Relaxed point defects in K2ZnSi (Cmcm)

Each is one defect in a periodic cell, named by the atoms that it adds and removes. Nearby atoms may have rearranged, and its site needn't be the most stable one. Unless it was free, the lattice is the bulk crystal's, which may come from another functional.

One Si vacancy (K48Si23Zn24, charge +2), relaxed in r2SCAN:
95
Lattice="0 7.7417 -12.1263 0 -7.7417 -12.1263 -15.6027 3.8709 0" pbc="T T T"
Zn -15.601 3.84 -23.979
K -6.983 1.137 -22.735
K -3.518 1.071 -22.731
Si -10.396 1.838 -22.738
Zn 0.002 -0.032 -21.491
Si -15.596 2.284 -19.778
K -6.97 -1.087 -19.706
K -3.517 -1.075 -19.713
Si -5.179 2.098 -19.724
K -12.08 2.8 -19.713
K -8.615 2.793 -19.706
K -1.825 2.87 -19.556
Zn -10.398 0.032 -18.187
Zn -5.192 3.895 -18.201
Zn -15.6 4.037 -18.206
K -1.745 -2.643 -16.721
Si -5.186 -2.056 -16.66
K -6.95 1.135 -16.676
K -13.845 1.226 -16.722
K -3.474 1.163 -16.659
Si -10.405 1.822 -16.666
K -12.113 5.036 -16.662
K -8.638 5.011 -16.679
Si -5.187 5.687 -16.688
K -1.747 5.1 -16.625
Si -15.596 5.739 -16.611
Zn -5.199 3.898 -15.163
Zn -10.397 7.774 -15.161
Zn -5.189 -3.847 -15.142
Zn -10.406 0.03 -15.147
Zn -15.598 3.891 -15.142
K -1.82 -4.869 -13.787
K -13.779 -1.002 -13.788
K -3.484 -1.056 -13.656
K -12.101 2.823 -13.662
K -1.764 2.787 -13.651
Si -10.421 -1.764 -13.619
K -6.962 -1.079 -13.636
Si -15.595 2.09 -13.614
Si -5.187 2.112 -13.639
K -8.63 2.789 -13.637
Si -10.402 5.988 -13.637
K -13.827 6.657 -13.646
K -6.97 6.654 -13.642
K -3.518 6.665 -13.633
Si -15.594 10.026 -13.563
Zn -5.176 -3.84 -12.11
Zn -10.417 0.039 -12.112
Zn -15.599 3.927 -12.134
Zn -5.212 3.908 -12.128
Zn -10.384 7.785 -12.128
K -12.085 -2.788 -10.61
K -8.608 -2.722 -10.61
K -1.813 -2.487 -10.61
Si -5.186 -2.032 -10.611
K -6.953 1.146 -10.611
K -3.487 1.183 -10.61
K -13.765 1.396 -10.611
Si -10.388 1.846 -10.612
K -1.821 4.899 -10.608
K -8.639 5.011 -10.61
K -12.093 5.055 -10.609
Si -15.59 5.706 -10.611
Si -5.21 5.7 -10.611
K -13.778 8.781 -10.61
Zn -5.18 -3.84 -9.107
Zn -10.416 0.038 -9.109
Zn -15.599 3.927 -9.088
Zn -5.212 3.908 -9.091
Zn -10.384 7.785 -9.092
Si -10.421 -1.765 -7.598
K -6.963 -1.078 -7.584
K -3.486 -1.057 -7.564
Si -15.595 2.088 -7.609
Si -5.186 2.112 -7.578
K -12.101 2.822 -7.562
K -8.629 2.789 -7.583
K -1.764 2.785 -7.568
Si -10.402 5.987 -7.581
K -13.827 6.656 -7.574
K -13.78 -1.007 -7.434
Zn -10.405 0.03 -6.074
Zn -15.598 3.885 -6.079
Zn -5.198 3.897 -6.057
K -3.475 1.162 -4.559
Si -10.402 1.822 -4.558
K -12.112 5.035 -4.557
Si -15.597 5.733 -4.611
K -6.948 1.135 -4.545
K -13.843 1.225 -4.502
K -8.637 5.011 -4.541
Zn 0.001 0.167 -3.008
Si -5.173 2.097 -1.491
K -12.079 2.802 -1.508
K -8.612 2.794 -1.514

One K vacancy (K47Si24Zn24, charge -1), relaxed in r2SCAN:
95
Lattice="0 7.7417 -12.1263 0 -7.7417 -12.1263 -15.6027 3.8709 0" pbc="T T T"
K -6.941 1.079 -22.736
K -3.449 1.105 -22.736
Si -10.382 1.798 -22.736
Zn -15.599 3.79 -21.183
K -6.935 -1.137 -19.7
K -3.427 -1.138 -19.708
Si -15.591 2.011 -19.655
Si -5.203 2.033 -19.689
K -8.657 2.73 -19.691
K -12.163 2.783 -19.705
K -1.751 2.779 -19.74
Zn -10.401 -0.012 -18.189
Zn -5.203 3.836 -18.183
Zn -15.588 3.889 -18.237
Si -15.595 5.739 -16.791
K -1.737 -2.762 -16.666
Si -5.208 -2.103 -16.672
K -6.94 1.086 -16.666
K -3.422 1.078 -16.67
Si -10.393 1.778 -16.666
K -12.186 4.961 -16.677
K -8.673 4.967 -16.668
K -1.736 4.979 -16.681
Si -5.207 5.639 -16.676
K -13.838 1.105 -16.633
Zn -0.001 0.071 -15.283
Zn -5.203 -3.906 -15.164
Zn -10.394 -0.018 -15.151
Zn -5.185 3.842 -15.161
Zn -10.401 7.729 -15.158
Si -0.033 -1.688 -13.749
K -1.713 2.721 -13.664
K -13.829 6.62 -13.674
Si -15.59 9.753 -13.691
K -1.751 -4.964 -13.607
Si -10.373 -1.82 -13.645
K -3.437 -1.162 -13.608
K -6.926 -1.13 -13.639
Si -5.166 2.047 -13.645
K -8.648 2.742 -13.649
Si -10.393 5.936 -13.634
K -6.935 6.605 -13.647
K -3.427 6.604 -13.64
K -13.822 -0.915 -13.374
K -12.215 2.637 -13.418
Zn -15.544 3.914 -12.168
Zn -15.599 11.532 -12.162
Zn -5.148 -3.92 -12.13
Zn -10.273 -0.033 -12.119
Zn -5.149 3.844 -12.131
Zn -10.396 7.738 -12.123
Si -0.025 -6.078 -10.609
K -8.58 -2.788 -10.61
K -12.119 -2.689 -10.61
K -1.073 -2.743 -10.61
Si -5.061 -2.136 -10.611
K -3.34 1.04 -10.61
K -6.824 1.086 -10.61
Si -10.217 1.755 -10.611
K -12.141 4.931 -10.609
K -8.619 4.958 -10.61
K -1.715 4.953 -10.609
Si -5.169 5.637 -10.61
Si -15.543 5.678 -10.61
K -13.829 8.841 -10.609
Zn -5.148 -3.92 -9.09
Zn -10.272 -0.034 -9.101
Zn -5.148 3.844 -9.09
Zn -15.542 3.912 -9.052
Zn -10.396 7.738 -9.097
K -13.821 -0.912 -7.849
K -12.212 2.638 -7.8
Si -10.372 -1.821 -7.573
K -3.437 -1.163 -7.613
K -6.925 -1.131 -7.581
Si -5.165 2.048 -7.575
K -8.646 2.742 -7.573
K -1.712 2.722 -7.557
Si -10.392 5.937 -7.587
Si -0.031 -1.691 -7.468
K -13.828 6.621 -7.547
Zn -10.394 -0.018 -6.069
Zn -5.184 3.842 -6.06
Zn -0.002 0.07 -5.939
K -13.838 1.104 -4.587
K -6.94 1.086 -4.553
Si -10.393 1.778 -4.556
K -8.672 4.968 -4.552
K -3.422 1.077 -4.55
K -12.185 4.961 -4.542
Si -15.594 5.737 -4.434
Zn -15.588 3.889 -2.984
Si -5.204 2.034 -1.53
K -8.656 2.729 -1.531
K -12.162 2.781 -1.516
